Relaxed structures: amorphous SiO2/HfO2 with an oxide layer of 75% Al and 25% Ta

Each slab has the added oxide between SiO2 below and HfO2 above. Learned potentials melted, quenched and relaxed it. DFT then relaxed only its middle, for up to 12 steps.

A slab (Al6Hf24O110Si24Ta2), relaxed in r2SCAN:
166
Lattice="10.5 0 0 0 10.5 0 0 0 29" pbc="T T F"
O 4.976 3.59 5.402
O 7.311 4.863 5.453
O 5.118 6.359 5.462
O 6.064 8.851 5.514
O 5.819 0.955 5.603
O 8.28 0.032 5.735
O 8.697 2.614 5.708
O 0.345 1.408 5.781
O 3.318 1.573 5.88
Si 5.746 4.946 5.918
O 3.46 8.271 6.117
Si 6.719 10.214 6.139
Si 4.845 2.131 6.154
O 9.864 5.05 6.211
Si 5.002 7.804 6.192
Si 9.296 1.217 6.284
Si 8.514 4.124 6.266
Si 1.825 1.175 6.458
O 1.703 10.051 6.464
O 1.164 7.209 6.669
Si 2.095 8.552 6.944
Si 0.31 5.913 7.243
O 5.679 4.941 7.551
O 1.847 2.175 7.746
O 5.481 2.404 7.664
O 7.958 3.794 7.762
O 5.318 7.782 7.792
O 6.62 9.999 7.776
O 9.252 0.925 7.914
O 1.253 4.799 7.975
Si 6.4 3.652 8.235
O 9.771 6.56 8.268
O 2.117 8.838 8.542
Si 1.799 3.466 8.725
Si 5.643 9.071 8.725
O 8.858 8.914 8.943
O 4.357 10.012 9.043
Si 9.004 0.038 9.244
Si 9.372 7.48 9.501
O 3.112 3.902 9.56
Si 2.909 9.696 9.696
O 6.504 3.832 9.803
O 0.807 2.852 9.9
O 2.281 0.641 10.013
O 10.274 0.325 10.205
O 7.742 0.516 10.169
O 6.171 8.533 10.154
O 8.127 6.864 10.357
O 0.133 7.557 10.488
Si 0.945 1.365 10.586
Si 2.968 4.545 11.055
O 1.862 5.711 11.053
O 3.053 8.887 11.083
Si 5.779 3.739 11.21
Si 7.239 7.918 11.194
O 4.573 4.992 11.257
O 5.15 2.321 11.391
Si 0.701 6.663 11.705
Si 7.683 0.178 11.773
O 8.164 9.075 11.896
O 1.068 1.544 12.19
O 2.672 3.581 12.28
O 6.202 0.023 12.404
O 6.635 4.427 12.394
O 10.019 5.944 12.523
O 6.568 7.282 12.545
Si 2.92 8.228 12.56
O 8.631 1.105 12.65
Al 5.318 5.97 12.658
O 1.401 7.686 12.728
Al 5.124 1.346 12.838
O 3.978 7.076 12.764
Si 2.243 2.236 13.095
O 3.466 1.229 13.286
O 3.001 9.254 13.812
O 5.863 2.368 14.03
Si 9.558 6.075 14.102
O 5.228 5.252 14.228
O 8.177 5.293 14.302
Hf 7.043 8.589 14.336
Al 8.873 1.122 14.374
O 1.708 2.707 14.549
Ta 6.915 3.825 14.46
O 9.116 7.663 14.453
O 5.491 9.829 14.858
O 8.22 10.028 14.901
O 8.316 2.657 14.969
O 0.245 5.566 15.027
O 10.464 0.625 15.088
Hf 10.218 9.117 15.502
Ta 3.78 9.515 15.489
O 1.202 7.953 15.909
Hf 4.649 5.91 15.986
O 6.558 7.543 15.954
O 3.96 7.776 16.022
Hf 1.312 1.779 16.194
O 6.222 4.269 16.236
O 2.545 0.229 16.287
Al 1.249 6.244 16.271
O 2.834 5.47 16.54
O 9.801 9.383 17.34
O 10.432 2.689 17.562
O 2.376 2.813 17.582
O 4.896 9.687 17.631
O 5.056 2.103 17.794
O 0.433 5.585 17.769
O 5.309 5.982 17.92
Hf 6.311 7.973 17.968
Hf 6.362 3.705 18.147
Al 6.074 0.621 18.316
Al 1.182 4.002 18.306
O 7.424 1.9 18.422
O 7.247 9.736 18.545
O 8.071 7.281 18.598
O 8.115 4.357 18.859
O 2.728 7.684 19.022
Hf 9.229 2.435 19.14
Hf 3.59 2.35 19.19
Hf 9.46 5.926 19.175
Hf 9.157 9.273 19.154
O 2.567 0.626 19.295
Hf 3.735 6.028 19.288
Hf 3.617 9.477 19.302
O 2.592 4.379 19.387
O 9.941 0.614 19.644
O 5.137 4.053 19.694
O 10.487 4.061 19.747
O 5.205 7.771 19.717
O 5.113 0.603 19.803
O 10.322 7.681 19.763
O 3.924 2.404 21.368
O 9.175 2.4 21.367
O 3.926 5.897 21.363
O 9.174 5.902 21.363
O 3.924 9.413 21.36
O 9.172 9.412 21.359
O 1.199 2.402 21.566
O 6.45 2.399 21.557
O 1.196 5.899 21.56
O 6.448 5.895 21.563
O 1.197 9.404 21.556
O 6.446 9.399 21.56
Hf 5.331 0.649 21.849
Hf 5.337 7.647 21.85
Hf 0.084 7.652 21.847
Hf 0.081 0.652 21.851
Hf 0.083 4.149 21.854
Hf 5.331 4.146 21.854
Hf 7.914 2.397 22.949
Hf 2.669 5.899 22.945
Hf 7.919 5.896 22.948
Hf 2.668 9.404 22.944
Hf 7.919 9.401 22.945
Hf 2.668 2.401 22.954
O 9.206 0.649 23.324
O 3.957 0.652 23.322
O 3.959 4.151 23.326
O 9.207 4.151 23.323
O 3.961 7.653 23.315
O 9.211 7.653 23.316
O 1.515 0.649 23.378
O 6.764 0.649 23.374
O 6.767 4.145 23.379
O 1.518 4.153 23.38
O 6.772 7.647 23.375
O 1.522 7.652 23.368

A slab (Al6Hf24O110Si24Ta2), relaxed in r2SCAN:
166
Lattice="10.5 0 0 0 10.5 0 0 0 30" pbc="T T F"
O 4.485 0.013 5.234
O 4.401 7.62 5.297
O 4.502 2.638 5.781
Si 3.951 9.093 5.833
O 2.312 8.982 5.875
O 3.802 5.15 5.976
Si 5.057 1.201 6.231
O 6.688 1.162 6.396
O 2.048 3.235 6.609
Si 3.596 3.694 6.625
Si 4.222 6.594 6.578
O 0.42 6.954 7.011
Si 1.615 8.083 7.084
O 10.227 4.294 7.234
O 8.996 0.065 7.283
O 5.656 6.439 7.32
O 4.698 9.013 7.297
O 8.428 6.353 7.51
O 2.917 7.122 7.493
Si 7.608 0.792 7.713
O 4.47 0.941 7.749
Si 0.862 3.185 7.709
Si 9.959 5.845 7.75
O 0.477 1.61 7.892
O 0.916 9.347 7.885
Si 10.395 0.1 8.146
O 4.059 3.789 8.172
Si 6.963 6.134 8.212
Si 5.059 10.08 8.445
O 6.933 4.547 8.503
O 8.03 2.126 8.584
O 6.671 10.283 8.611
O 1.39 3.783 9.136
Si 7.135 3.213 9.373
O 10.344 5.846 9.371
O 6.898 7.127 9.424
Si 4.218 3.117 9.624
O 5.725 2.525 9.668
O 9.933 10.409 9.734
Si 1.169 5.139 10.011
O 4.486 10.074 9.959
O 3.285 1.896 10.081
O 2.471 6.177 10.091
O 7.753 3.602 10.812
O 4.123 4.258 10.762
Si 7.308 7.459 10.912
O 8.598 8.394 10.947
Si 3.873 0.7 11.023
Si 9.579 9.684 11.145
Si 3.043 5.294 11.39
O 5.947 8.166 11.415
O 1.495 4.657 11.568
O 2.62 10.479 11.696
O 7.509 6.086 11.751
O 0.367 9.163 11.937
Si 7.546 4.516 12.112
O 8.717 0.173 12.159
O 4.897 1.332 12.156
O 3.791 5.923 12.636
Si 5.472 8.46 12.899
O 6.129 4.15 12.964
O 8.848 4.208 12.98
Ta 2.005 9.17 12.979
O 3.953 8.778 13.143
Al 5.673 2.298 13.392
Si 7.883 0.155 13.533
O 6.619 9.542 13.46
Al 5.068 5.563 13.757
O 7.27 1.605 13.912
O 5.957 7.195 13.864
O 1.372 7.553 13.932
O 1.766 10.241 14.366
Si 9.27 4.224 14.527
O 10.362 5.338 14.829
O 8.638 9.962 14.815
O 9.89 2.793 14.986
O 5.147 2.475 15.054
O 2.151 2.645 15.309
Hf 7.125 8.33 15.293
O 7.846 4.375 15.366
O 4.537 5.296 15.351
Ta 0.54 7.007 15.549
O 8.723 7.2 15.631
O 3.576 0.361 16.018
Al 3.674 2.156 15.999
Si 0.694 2.503 15.962
O 0.452 8.889 16.087
O 6.11 9.867 16.128
Al 1.803 10.148 16.214
O 0.445 0.904 16.285
Hf 7.234 2.475 16.319
O 3.89 8.37 16.382
Al 9.585 10.198 16.361
O 2.013 6.464 16.466
O 6.321 7.092 16.551
Si 4.611 9.773 16.698
Hf 4.222 6.425 16.9
O 8.419 1.038 17.105
Hf 7.871 5.826 17.052
O 0.583 3.44 17.277
O 5.882 2.494 17.614
O 10.078 6.245 17.556
O 8.189 3.816 17.708
O 9.105 9.156 17.745
O 3.366 2.389 17.8
O 5.781 5.241 17.992
O 1.939 10.181 17.997
O 3.127 5.165 18.279
O 4.571 10.142 18.291
Hf 1.045 4.836 18.58
Hf 4.698 3.681 18.77
O 7.897 6.641 18.932
O 4.632 7.373 18.968
Hf 9.701 7.666 19.037
Hf 8.524 0.274 19.108
Hf 3.013 0.795 19.102
O 6.975 9.678 19.192
Hf 8.388 3.439 19.612
O 1.348 6.703 19.67
O 9.779 1.947 19.823
Al 3.179 6.615 19.872
O 9.863 4.844 19.973
Hf 5.322 9.085 19.955
O 7.316 1.695 20.078
O 6.567 4.06 20.137
Hf 6.167 6.078 20.069
O 9.899 9.552 20.077
O 1.696 3.607 20.185
O 4.341 2.506 20.429
O 4.254 5.238 20.411
O 1.769 0.723 20.685
O 4.166 10.468 20.785
O 6.56 7.905 21.004
O 9.479 7.335 21.08
O 3.578 7.727 21.207
Hf 0.541 2.187 21.386
Hf 6 2.01 21.744
Hf 3.248 3.879 21.742
Hf 0.138 5.707 21.863
O 6.699 5.753 22.029
Hf 10.494 9.152 21.995
O 6.707 0.103 22.053
O 2.163 5.474 22.198
Hf 3.066 0.383 22.433
O 10.256 3.808 22.479
Hf 7.928 7.426 22.514
O 10.214 0.639 22.576
O 2.314 2.311 22.605
O 4.948 3.935 22.707
O 1.78 9.438 22.736
O 7.736 2.514 22.771
O 0.694 7.349 22.984
Hf 2.785 7.507 22.988
O 8.87 9.105 23.132
O 8.992 5.848 23.221
O 4.782 1.125 23.257
Hf 8.504 0.764 23.691
Hf 5.589 5.648 23.73
O 3.902 9.239 23.689
Hf 5.822 9.69 23.67
O 6.387 7.718 23.84
Hf 8.628 3.891 23.905
O 3.835 6.379 24.232
O 6.974 4.649 24.704
O 9.226 2.235 24.81
O 7.062 0.071 24.861

A slab (Al6Hf24O110Si24Ta2), relaxed in r2SCAN:
166
Lattice="10.5 0 0 0 10.5 0 0 0 29" pbc="T T F"
O 0.985 2.749 5.316
O 1.237 5.369 5.442
O 4.037 5.784 5.514
O 2.121 0.061 5.69
O 10.129 0.573 5.691
O 2.299 7.861 5.668
O 9.185 4.072 5.898
Si 1.067 1.28 6.025
Si 0.334 4.105 6.013
O 6.572 4.59 6.001
Si 2.515 6.272 5.99
O 8.583 8.67 5.995
O 7.373 2.01 6.078
O 6.233 7.219 6.061
Si 5.492 5.781 6.327
Si 7.741 3.559 6.529
O 6.373 9.893 6.535
Si 1.964 9.177 6.565
Si 9.562 9.841 6.603
Si 7.108 8.425 6.694
Si 7.122 0.737 7.093
O 0.416 9.106 7.115
O 8.574 0.166 7.62
O 1.441 1.63 7.594
O 0.587 4.054 7.614
O 2.531 6.176 7.608
O 5.068 5.57 7.888
O 2.905 9.26 7.891
O 7.752 3.458 8.185
O 3.155 3.699 8.158
O 6.284 1.317 8.349
Si 1.657 3.068 8.33
O 7.347 8.009 8.254
Si 3.575 5.255 8.442
Si 7.312 2.373 9.257
Si 2.364 8.546 9.423
O 1.14 7.34 9.701
O 8.895 2.212 9.814
O 1.058 2.879 9.832
Si 7.469 7.87 9.845
O 9.975 4.924 9.885
O 3.818 7.983 9.87
O 3.816 5.488 10.031
O 8.976 7.342 10.083
Si 10.045 3.323 10.228
O 6.245 6.854 10.18
Si 10.34 6.517 10.387
O 6.491 2.969 10.49
O 1.926 9.704 10.457
Si 4.677 6.794 10.551
O 7.261 9.272 10.65
O 3.197 1.185 11.598
O 9.83 3.215 11.908
O 7.604 5.03 11.944
Si 2.483 10.276 11.899
Si 6.687 3.727 11.962
O 10.385 6.209 11.985
Si 7.246 10.131 12.037
O 8.634 0.544 12.095
O 5.971 0.592 12.176
O 4.711 6.879 12.161
Al 4.661 1.798 12.304
O 3.703 9.29 12.411
O 5.163 3.62 12.463
Al 9.256 5.026 12.565
Si 8.939 1.98 12.748
O 7.526 2.728 12.971
O 1.343 10.184 13.06
Si 4.11 7.963 13.185
O 7.404 9.007 13.238
O 4.081 2.116 13.925
O 2.869 7.277 13.897
O 9.639 1.902 14.197
O 9.334 4.618 14.253
O 5.179 8.331 14.398
Si 6.828 8.311 14.573
Al 4.287 3.754 14.741
Al 1.244 9.684 14.739
O 2.818 4.757 14.923
O 7.28 6.768 14.885
Al 3.89 1.138 15.306
O 5.611 4.765 15.332
O 2.877 10.204 15.335
O 1.069 7.935 15.371
Ta 9.176 3.261 15.493
Ta 2.389 6.45 15.556
O 5.251 0.207 15.849
O 7.225 9.144 15.904
Si 6.769 5.649 15.999
O 7.605 2.116 16.119
O 0.202 10.065 16.111
O 3.945 2.665 16.21
O 0.29 3.44 16.364
O 3.911 7.1 16.363
Al 6.897 0.502 16.483
O 7.944 4.586 16.533
Hf 4.108 9.061 16.618
Hf 0.535 8.602 17.349
O 1.554 6.559 17.42
O 6.465 6.553 17.39
O 8.199 10.457 17.635
O 2.497 9.194 17.823
O 9.279 7.511 17.881
O 2.275 1.541 18.001
O 5.852 1.481 17.959
O 5.552 9.182 18.031
Hf 7.501 8.547 18.062
O 9.284 2.359 18.159
Hf 4.014 2.76 18.178
Hf 7.339 3.024 18.175
Hf 0.761 2.984 18.282
O 5.491 4.114 18.424
O 2.59 4.118 18.586
O 0.254 9.844 19.049
O 0.223 4.706 19.189
O 7.769 4.7 19.301
Hf 5.901 5.85 19.318
Hf 2.084 5.947 19.295
Hf 9.128 0.615 19.381
Hf 9.285 6.081 19.421
Hf 2.178 0.137 19.451
Hf 5.616 0.17 19.586
O 4.008 6.563 19.665
O 7.429 7.176 19.813
O 7.502 9.726 19.791
O 0.515 1.751 19.925
O 4.086 1.798 19.933
O 7.455 1.889 19.907
O 0.534 7.145 19.932
O 3.9 9.775 19.937
O 2.229 0.668 21.543
O 5.738 0.672 21.541
O 9.239 0.671 21.537
O 2.227 5.92 21.545
O 5.736 5.925 21.541
O 9.233 5.925 21.547
O 2.231 3.192 21.743
O 5.734 3.196 21.733
O 9.232 3.199 21.735
O 2.241 8.445 21.74
O 5.741 8.448 21.732
O 9.244 8.446 21.74
Hf 0.48 2.078 22.026
Hf 3.984 2.081 22.028
Hf 7.486 2.08 22.022
Hf 0.49 7.329 22.033
Hf 3.99 7.332 22.027
Hf 7.49 7.332 22.027
Hf 2.232 4.664 23.128
Hf 5.735 4.666 23.122
Hf 9.233 4.665 23.128
Hf 2.242 9.914 23.128
Hf 5.743 9.914 23.123
Hf 9.243 9.917 23.124
O 0.485 0.703 23.498
O 3.987 0.705 23.497
O 7.494 0.705 23.492
O 0.484 5.953 23.505
O 3.983 5.956 23.494
O 7.481 5.957 23.5
O 0.478 3.512 23.555
O 3.986 3.516 23.553
O 7.482 3.515 23.551
O 0.495 8.761 23.56
O 3.997 8.764 23.555
O 7.49 8.764 23.553

A slab (Al6Hf24O110Si24Ta2), relaxed in r2SCAN:
166
Lattice="10.5 0 0 0 10.5 0 0 0 29" pbc="T T F"
O 5.09 1.649 5.379
O 2.459 2.173 5.395
O 3.092 10.142 5.362
O 7.808 2.2 5.644
O 2.63 7.328 5.669
Si 3.602 1.123 5.864
O 6.095 4.151 5.906
O 10.441 2.784 5.959
O 9.418 0.23 6.123
Si 6.279 2.517 6.096
O 2.141 4.635 6.052
O 0.182 6.115 6.114
Si 3.26 8.761 6.212
Si 1.507 3.139 6.291
Si 9.194 1.832 6.421
Si 1.749 6.162 6.445
O 4.846 8.746 6.436
O 8.343 5.433 6.551
O 9.32 8.074 6.679
Si 6.777 5.261 6.896
O 6.265 6.781 6.851
O 7.219 9.412 6.974
Si 9.443 6.507 7.051
Si 8.832 9.543 7.075
Si 6.088 8.315 7.342
O 3.617 1.126 7.495
O 6.202 2.205 7.695
O 2.619 8.9 7.69
O 1.699 2.822 7.886
O 8.988 1.961 8.045
O 1.749 6.509 8.052
O 6.53 4.688 8.396
Si 3.077 2.262 8.522
O 4.138 3.494 8.623
O 9.324 9.931 8.574
O 9.465 6.393 8.682
Si 5.746 3.326 8.773
Si 2.61 7.685 8.764
O 5.972 8.357 8.974
O 3.969 6.852 9.078
Si 9.211 0.906 9.271
O 2.905 1.775 10.025
Si 5.208 7.323 9.994
O 0.075 1.238 10.084
O 2.242 8.393 10.185
O 6.135 3.261 10.335
Si 9.246 6.141 10.256
O 8.008 0.974 10.352
O 8.279 4.85 10.529
O 5.987 6.043 10.543
O 8.501 7.479 10.817
Si 6.73 4.669 10.897
O 0.012 5.806 11.19
O 4.604 7.989 11.328
Si 3.228 8.843 11.434
O 3.804 10.337 11.418
Si 3.213 1.332 11.561
Si 0.332 1.664 11.631
O 0.537 3.269 11.79
Si 8.024 0.774 11.988
O 1.724 1.097 12.207
Si 8.678 8.239 12.235
O 7.953 9.663 12.248
O 4.161 2.323 12.374
O 9.523 1.244 12.482
O 6.519 4.459 12.513
O 10.266 8.361 12.514
O 6.89 1.594 12.727
O 2.406 8.57 12.785
Ta 0.253 4.779 12.86
Al 5.678 2.77 13.138
Si 1.071 7.869 13.341
O 1.33 6.267 13.362
O 7.965 7.26 13.363
O 9.049 4.759 13.495
Al 7.477 5.506 13.603
O 1.052 3.889 14.552
O 5.504 3.458 14.722
O 0.751 0.565 14.909
O 0.756 8.235 14.87
O 6.578 6.064 15.009
Al 7.649 7.58 15.21
O 7.024 9.215 15.207
Al 0.832 2.205 15.361
O 7.604 1.519 16.027
Al 2.117 4.286 15.97
O 8.928 6.761 16.025
O 2.44 2.541 16.136
Ta 0.801 9.624 16.097
Si 7.608 10.428 16.122
Hf 5.526 4.766 16.157
O 3.513 5.27 16.176
O 2.654 9.504 16.347
O 9.156 9.859 16.364
O 10.14 2.51 16.525
O 6.786 3.904 17.499
Hf 8.569 2.579 17.607
O 6.896 10.187 17.621
Al 8.883 6.213 17.672
O 5.341 6.288 17.703
O 0.239 8.579 17.698
O 1.672 4.396 17.761
O 9.247 4.516 17.917
O 1.493 0.612 17.951
Hf 2.841 2.301 18.122
O 7.715 7.497 18.149
O 2.645 7.589 18.251
Hf 3.184 9.585 18.269
O 4.248 3.737 18.413
Hf 3.394 5.746 18.382
Hf 8.79 9.237 18.399
O 4.257 0.916 18.473
O 9.004 0.746 18.568
O 10.023 6.407 19.093
O 4.898 9.043 19.169
Hf 0.297 4.454 19.329
Hf 6.064 0.343 19.354
Hf 6.002 4.207 19.44
Hf 6.079 7.355 19.392
O 9.87 2.704 19.525
Hf 0.95 7.758 19.484
Hf 0.274 0.847 19.597
O 6.798 2.282 19.707
O 1.913 2.38 19.877
O 1.895 5.812 19.938
O 10.062 9.359 19.94
O 7.265 5.698 19.95
O 4.659 5.848 19.963
O 7.294 9.308 19.98
O 2.109 9.489 19.954
O 0.811 0.604 21.577
O 6.061 0.599 21.589
O 0.807 4.1 21.577
O 6.057 4.094 21.591
O 0.809 7.602 21.579
O 6.058 7.59 21.59
O 3.341 0.599 21.773
O 8.589 0.597 21.782
O 3.337 4.103 21.775
O 8.584 4.094 21.79
O 3.338 7.601 21.775
O 8.587 7.596 21.785
Hf 7.472 2.344 22.077
Hf 2.223 2.35 22.056
Hf 7.472 5.845 22.077
Hf 2.222 5.851 22.058
Hf 7.475 9.346 22.073
Hf 2.223 9.351 22.059
Hf 4.807 0.597 23.169
Hf 10.064 0.598 23.168
Hf 4.805 4.098 23.171
Hf 10.064 4.095 23.169
Hf 4.806 7.597 23.171
Hf 10.062 7.597 23.169
O 6.102 2.345 23.549
O 0.859 2.35 23.534
O 0.858 5.848 23.535
O 6.103 5.843 23.549
O 6.102 9.347 23.54
O 0.857 9.353 23.534
O 3.66 2.35 23.585
O 8.917 2.344 23.602
O 8.918 5.848 23.599
O 3.66 5.852 23.59
O 3.659 9.349 23.593
O 8.916 9.349 23.599

A slab (Al6Hf24O110Si24Ta2), relaxed in r2SCAN:
166
Lattice="10.5 0 0 0 10.5 0 0 0 29" pbc="T T F"
O 4.387 8.602 5.365
O 2.157 7.042 5.505
O 7.006 9.18 5.53
O 1.742 9.541 5.583
O 4.971 0.527 5.776
O 9.665 8.575 5.793
Si 2.89 8.423 5.941
Si 5.517 9.542 6.082
O 5.868 2.868 6.22
O 2.182 4.626 6.245
O 10.315 5.756 6.185
O 10.125 0.453 6.313
O 7.888 6.806 6.289
O 8.047 4.34 6.39
Si 8.16 8.385 6.364
Si 0.329 9.527 6.403
O 3.144 2.26 6.528
Si 1.388 6 6.483
Si 4.702 1.822 6.687
O 0.4 2.81 6.704
Si 8.85 5.644 6.854
Si 1.938 3.24 7.008
Si 7.188 3.207 7.112
Si 9.874 1.693 7.285
O 8.286 2.009 7.267
O 3.113 8.473 7.558
O 5.635 9.435 7.695
O 0.643 9.047 7.941
O 1.496 6.551 8.014
O 8.072 8.752 7.958
O 4.987 1.571 8.279
O 8.966 5.626 8.477
Si 1.843 8.073 8.482
O 1.97 3.516 8.593
O 6.578 3.609 8.581
O 10.328 1.296 8.77
Si 6.776 9.222 8.822
O 6.984 0.376 9.316
Si 6.236 1.895 9.253
O 2.146 8.36 9.965
Si 2.277 3.139 10.147
Si 9.049 5.685 10.109
O 6.187 8.415 10.05
Si 10.12 1.473 10.364
O 3.379 2.015 10.478
O 7.829 4.764 10.622
O 8.932 2.485 10.662
O 6.324 2.435 10.788
O 8.69 7.131 10.76
O 1.04 2.144 10.858
O 10.452 5.293 10.872
O 2.361 4.537 10.969
Si 7.644 3.289 11.23
O 9.991 0.137 11.279
Si 2.545 8.336 11.508
O 4.103 7.898 11.647
Si 5.595 8.466 11.565
Al 2.5 1.079 11.738
Si 1.301 5.467 11.828
O 1.685 7.057 12.03
O 2.342 9.857 11.987
O 5.616 9.962 12.19
Si 8.181 7.293 12.301
O 6.583 7.501 12.374
O 7.891 0.655 12.661
Si 9.24 10.241 12.683
O 7.578 3.502 12.81
O 8.902 8.663 12.783
O 2.629 1.964 13.163
Si 6.436 0.329 13.292
O 1.292 4.933 13.348
O 8.447 6.034 13.287
O 5.483 1.511 13.866
Si 8.027 4.578 13.938
O 10.124 0.056 14.006
Al 3.946 2.412 14.103
O 3.997 4.191 14.381
O 9.339 4.005 14.646
Al 2.34 4.906 14.735
O 6.766 10.06 14.686
O 5.862 7.065 14.946
O 6.775 4.627 14.968
O 3.155 6.45 15.274
O 1.548 8.89 15.425
Ta 5.119 5.47 15.461
O 3.709 1.683 15.678
Hf 10.424 2.845 15.754
O 4.626 9.127 15.809
Ta 0.075 9.922 15.794
O 1.802 3.683 15.939
Al 3.158 8.171 15.906
Hf 6.836 8.427 16.015
O 8.949 8.694 16.01
Hf 5.391 0.599 16.057
O 1.057 1.042 16.273
O 9.091 1.498 16.382
O 6.327 2.16 16.768
O 4.761 5.489 17.224
Hf 2.641 1.995 17.359
O 6.689 9.918 17.378
O 10.069 3.674 17.513
O 7.301 7.15 17.547
O 2.994 8.282 17.704
O 0.137 9.311 17.738
O 4.149 0.586 17.822
O 0.313 6.619 17.779
Hf 8.346 2.502 18.015
O 3.924 3.302 18.036
O 7.072 4.134 17.998
Hf 9.148 7.699 18.049
Al 5.669 2.928 18.277
Al 1.653 7.503 18.523
O 1.934 0.792 18.959
O 9.032 0.912 19.093
O 6.618 1.639 19.125
Hf 3.53 9.763 19.138
Hf 0.145 4.8 19.234
Hf 3.808 5.054 19.273
Hf 7.116 10.284 19.313
Hf 6.99 5.507 19.41
O 2.087 6.082 19.389
O 8.924 6.211 19.431
Hf 0.193 10.438 19.397
O 5.24 6.381 19.64
O 1.708 3.605 19.688
O 8.832 8.951 19.662
O 5.362 9.263 19.742
O 8.997 3.586 19.785
O 1.694 8.803 19.786
O 5.431 3.823 19.852
O 0.107 4.846 21.413
O 3.607 4.847 21.414
O 7.109 4.844 21.413
O 0.115 10.098 21.409
O 3.614 10.092 21.409
O 7.109 10.096 21.412
O 0.108 2.321 21.607
O 3.61 2.319 21.6
O 7.106 2.318 21.604
O 0.104 7.57 21.607
O 3.608 7.567 21.61
O 7.112 7.566 21.601
Hf 1.859 3.436 21.893
Hf 5.357 3.438 21.895
Hf 8.856 3.436 21.895
Hf 1.857 8.683 21.892
Hf 5.361 8.684 21.893
Hf 8.858 8.686 21.892
Hf 0.11 0.848 22.993
Hf 3.611 0.848 22.991
Hf 7.107 0.851 22.995
Hf 0.103 6.098 22.998
Hf 3.605 6.098 23
Hf 7.108 6.1 22.997
O 1.862 1.994 23.416
O 5.356 1.999 23.423
O 8.856 1.999 23.422
O 1.856 4.802 23.368
O 5.355 4.806 23.37
O 8.856 4.806 23.368
O 1.852 7.245 23.422
O 5.361 7.247 23.421
O 8.854 7.25 23.427
O 1.863 10.053 23.364
O 5.362 10.055 23.366
O 8.862 10.059 23.36
